Relaxed structures: Fm-3m Cu(110) on Cmcm Pd3S(110)

3 cells of Cu(110) on 1 of Pd3S(110), with [1-1-2] along [1-10]; the film is strained by +4.2% and +1.9% in the plane and −1.7% along its normal. The learned potential PET-MAD placed the film on the substrate, for up to three pairs of terminations. DFT then relaxed up to 6 Å on each side of the interface, with the rest of the substrate held and the rest of the film rigid, and the same atoms of each slab alone.

The interface (30 Cu, 18 Pd and 6 S atoms), relaxed in r2SCAN+rVV10:
54
Lattice="4.5546 0 0 0 6.2993 0 0 0 38.4" pbc="T T F"
S 3.148 1.577 7.06
Pd 2.023 4.716 7.818
Pd 4.261 0.019 8.354
Pd 4.261 3.124 8.364
Pd 1.915 1.57 8.97
S 0.647 4.725 9.665
Pd 2.885 4.731 10.389
Pd 4.139 1.57 10.714
S 1.817 1.576 11.327
Pd 0.561 4.722 12.013
Pd 2.805 0 12.69
Pd 2.805 3.15 12.69
Pd 0.497 1.575 13.341
S 3.806 4.72 14.028
Pd 1.487 4.644 14.657
Pd 2.738 1.618 15.027
S 0.418 1.588 15.658
Pd 3.719 4.672 16.374
Pd 1.433 6.266 16.886
Pd 1.363 3.125 17.059
Pd 3.668 1.571 17.727
S 2.321 4.725 18.329
Pd 4.439 5.335 19.041
Pd 1.443 1.389 19.218
Cu 3.693 1.224 20.403
Cu 0.545 3.324 20.474
Cu 2.128 5.44 20.466
Cu 2.843 3.286 21.595
Cu 1.359 1.213 21.71
Cu 4.389 5.402 21.657
Cu 3.615 1.198 22.871
Cu 0.572 3.3 22.889
Cu 2.104 5.386 22.888
Cu 1.33 1.188 24.134
Cu 2.851 3.29 24.099
Cu 4.372 5.397 24.115
Cu 3.605 1.194 25.331
Cu 0.573 3.295 25.332
Cu 2.094 5.387 25.338
Cu 1.332 1.192 26.566
Cu 2.85 3.291 26.566
Cu 4.369 5.391 26.566
Cu 3.61 1.192 27.785
Cu 0.574 3.292 27.785
Cu 2.092 5.392 27.785
Cu 1.336 1.196 28.989
Cu 2.854 3.296 28.989
Cu 4.372 5.395 28.989
Cu 3.611 1.193 30.287
Cu 0.574 3.293 30.287
Cu 2.092 5.393 30.287
Cu 1.332 1.192 31.366
Cu 2.85 3.291 31.366
Cu 4.368 5.391 31.366

The slab of Cmcm Pd3S(110) alone (18 Pd and 6 S atoms), relaxed in r2SCAN+rVV10:
24
Lattice="4.5546 0 0 0 6.2993 0 0 0 25.6" pbc="T T F"
S 3.148 1.577 6.773
Pd 2.023 4.716 7.53
Pd 4.261 0.019 8.066
Pd 4.261 3.124 8.077
Pd 1.915 1.57 8.683
S 0.647 4.725 9.378
Pd 2.885 4.731 10.102
Pd 4.139 1.57 10.427
S 1.817 1.576 11.039
Pd 0.561 4.722 11.725
Pd 2.805 0 12.402
Pd 2.805 3.15 12.402
Pd 0.497 1.575 13.053
S 3.819 4.722 13.709
Pd 1.47 4.599 14.339
Pd 2.756 1.645 14.735
S 0.533 1.614 15.435
Pd 3.672 4.43 15.968
Pd 1.375 6.106 16.514
Pd 1.378 3.23 16.969
Pd 3.677 1.703 17.326
Pd 3.772 5.485 18.405
S 1.53 4.928 18.612
Pd 1.473 1.049 18.785

The strained slab of Fm-3m Cu(110) alone (30 Cu atoms), relaxed in r2SCAN+rVV10:
30
Lattice="4.5546 0 0 0 6.2993 0 0 0 24" pbc="T T F"
Cu 3.615 1.188 6.588
Cu 0.579 3.288 6.588
Cu 2.097 5.388 6.588
Cu 1.339 1.189 7.665
Cu 2.857 3.288 7.665
Cu 4.375 5.388 7.665
Cu 3.616 1.188 8.964
Cu 0.579 3.288 8.964
Cu 2.098 5.388 8.964
Cu 1.338 1.187 10.162
Cu 2.856 3.287 10.162
Cu 4.375 5.387 10.162
Cu 3.615 1.187 11.389
Cu 0.578 3.287 11.389
Cu 2.096 5.386 11.389
Cu 1.337 1.186 12.612
Cu 2.855 3.286 12.612
Cu 4.374 5.386 12.612
Cu 3.615 1.187 13.831
Cu 0.579 3.287 13.831
Cu 2.097 5.387 13.831
Cu 1.341 1.191 15.035
Cu 2.859 3.291 15.035
Cu 4.377 5.39 15.035
Cu 3.616 1.188 16.333
Cu 0.579 3.288 16.333
Cu 2.098 5.387 16.333
Cu 1.337 1.186 17.412
Cu 2.855 3.286 17.412
Cu 4.373 5.386 17.412

The interface (30 Cu, 18 Pd and 6 S atoms), relaxed in r2SCAN+rVV10:
54
Lattice="4.5546 0 0 0 6.2993 0 0 0 38.4" pbc="T T F"
Pd 2.712 4.106 7.267
Pd 0.256 1.739 7.478
S 2.516 1.783 7.58
Pd 0.503 4.521 8.766
Pd 2.825 6.282 9.118
Pd 2.805 2.934 9.625
Pd 0.544 1.288 10.111
S 3.712 4.754 10.664
Pd 1.441 4.874 11.328
Pd 2.768 1.366 11.754
S 0.421 1.575 12.354
Pd 3.711 4.724 13.053
Pd 1.403 0 13.703
Pd 1.403 3.15 13.703
Pd 3.641 1.563 14.365
S 2.395 4.71 15.039
Pd 0.072 4.516 15.701
Pd 1.303 1.742 16.122
S 3.543 1.611 16.657
Pd 2.302 4.615 17.392
Pd 4.52 6.22 17.815
Pd 4.402 3.025 18.305
Pd 2.293 1.155 18.787
S 0.98 4.799 19.264
Cu 3.231 5.238 20.097
Cu 0.082 1.117 20.205
Cu 1.804 3.041 20.317
Cu 2.464 1.007 21.445
Cu 3.995 3.129 21.454
Cu 0.954 5.255 21.488
Cu 3.237 5.217 22.64
Cu 0.196 1.032 22.676
Cu 1.727 3.116 22.724
Cu 2.475 1.008 23.916
Cu 4 3.117 23.914
Cu 0.959 5.226 23.91
Cu 0.195 1.017 25.135
Cu 1.718 3.115 25.148
Cu 3.237 5.214 25.126
Cu 2.475 1.016 26.367
Cu 3.993 3.116 26.367
Cu 0.957 5.216 26.367
Cu 0.199 1.017 27.586
Cu 1.717 3.117 27.586
Cu 3.235 5.217 27.586
Cu 2.479 1.021 28.79
Cu 3.997 3.12 28.79
Cu 0.96 5.22 28.79
Cu 0.199 1.018 30.088
Cu 1.717 3.118 30.088
Cu 3.236 5.217 30.088
Cu 2.475 1.016 31.167
Cu 3.993 3.116 31.167
Cu 0.957 5.216 31.167

The slab of Cmcm Pd3S(110) alone (18 Pd and 6 S atoms), relaxed in r2SCAN+rVV10:
24
Lattice="4.5546 0 0 0 6.2993 0 0 0 25.6" pbc="T T F"
Pd 2.712 4.106 6.768
Pd 0.256 1.739 6.979
S 2.516 1.783 7.081
Pd 0.503 4.521 8.267
Pd 2.825 6.282 8.62
Pd 2.805 2.934 9.126
Pd 0.544 1.288 9.612
S 3.712 4.754 10.165
Pd 1.441 4.874 10.829
Pd 2.768 1.366 11.255
S 0.421 1.575 11.855
Pd 3.711 4.724 12.554
Pd 1.403 0 13.204
Pd 1.403 3.15 13.204
Pd 3.643 1.583 13.873
S 2.394 4.718 14.544
Pd 0.094 4.717 15.195
Pd 1.326 1.585 15.485
S 3.593 1.577 16.211
Pd 2.346 4.716 16.929
Pd 4.538 3.184 17.526
Pd 4.54 6.261 17.516
Pd 2.215 1.566 18.044
S 1.088 4.727 18.814

The interface (30 Cu, 18 Pd and 6 S atoms), relaxed in r2SCAN+rVV10:
54
Lattice="4.5546 0 0 0 6.2993 0 0 0 38.4" pbc="T T F"
Pd 4.169 1.571 7.071
S 1.857 1.577 7.451
Pd 0.526 4.722 8.317
Pd 2.789 3.18 8.898
Pd 2.788 6.268 8.892
Pd 0.539 1.577 9.589
S 3.775 4.728 10.222
Pd 1.465 4.727 10.915
Pd 2.766 1.575 11.246
S 0.432 1.576 11.861
Pd 3.711 4.724 12.566
Pd 1.403 0 13.217
Pd 1.403 3.15 13.217
Pd 3.649 1.575 13.868
S 2.409 4.727 14.515
Pd 0.062 4.96 15.209
Pd 1.336 1.318 15.762
S 3.587 1.617 16.16
Pd 2.286 4.938 16.805
Pd 0.119 3.231 17.283
Pd 4.108 0.261 17.942
S 0.972 4.909 18.704
Pd 1.71 1.615 18.945
Pd 3.148 3.921 19.267
Cu 3.95 1.614 20.329
Cu 2.348 5.951 20.449
Cu 0.853 3.641 20.531
Cu 1.634 1.63 21.633
Cu 0.05 5.831 21.633
Cu 3.127 3.733 21.753
Cu 3.909 1.624 22.843
Cu 0.848 3.735 22.927
Cu 2.344 5.839 22.886
Cu 1.622 1.641 24.11
Cu 0.08 5.84 24.111
Cu 3.126 3.728 24.156
Cu 3.893 1.634 25.326
Cu 2.362 5.842 25.337
Cu 0.85 3.741 25.356
Cu 1.609 1.641 26.573
Cu 3.127 3.741 26.573
Cu 0.091 5.84 26.573
Cu 3.887 1.642 27.792
Cu 0.851 3.741 27.792
Cu 2.369 5.841 27.792
Cu 1.613 1.645 28.996
Cu 3.131 3.745 28.996
Cu 0.095 5.845 28.996
Cu 3.888 1.642 30.295
Cu 0.851 3.742 30.295
Cu 2.37 5.842 30.295
Cu 1.609 1.641 31.373
Cu 3.127 3.741 31.373
Cu 0.09 5.84 31.373

The slab of Cmcm Pd3S(110) alone (18 Pd and 6 S atoms), relaxed in r2SCAN+rVV10:
24
Lattice="4.5546 0 0 0 6.2993 0 0 0 25.6" pbc="T T F"
Pd 4.169 1.571 6.651
S 1.857 1.577 7.031
Pd 0.526 4.722 7.897
Pd 2.789 3.18 8.479
Pd 2.788 6.268 8.472
Pd 0.539 1.577 9.169
S 3.775 4.728 9.802
Pd 1.465 4.727 10.495
Pd 2.766 1.575 10.826
S 0.432 1.576 11.441
Pd 3.711 4.724 12.146
Pd 1.403 0 12.797
Pd 1.403 3.15 12.797
Pd 3.649 1.575 13.448
S 2.387 4.724 14.144
Pd 0.066 4.723 14.776
Pd 1.334 1.575 15.081
S 3.585 1.574 15.815
Pd 2.317 4.723 16.433
Pd 0.039 3.152 17.106
Pd 0.04 6.294 17.104
Pd 2.265 1.571 17.686
S 0.944 4.724 18.554
Pd 3.184 4.725 18.979
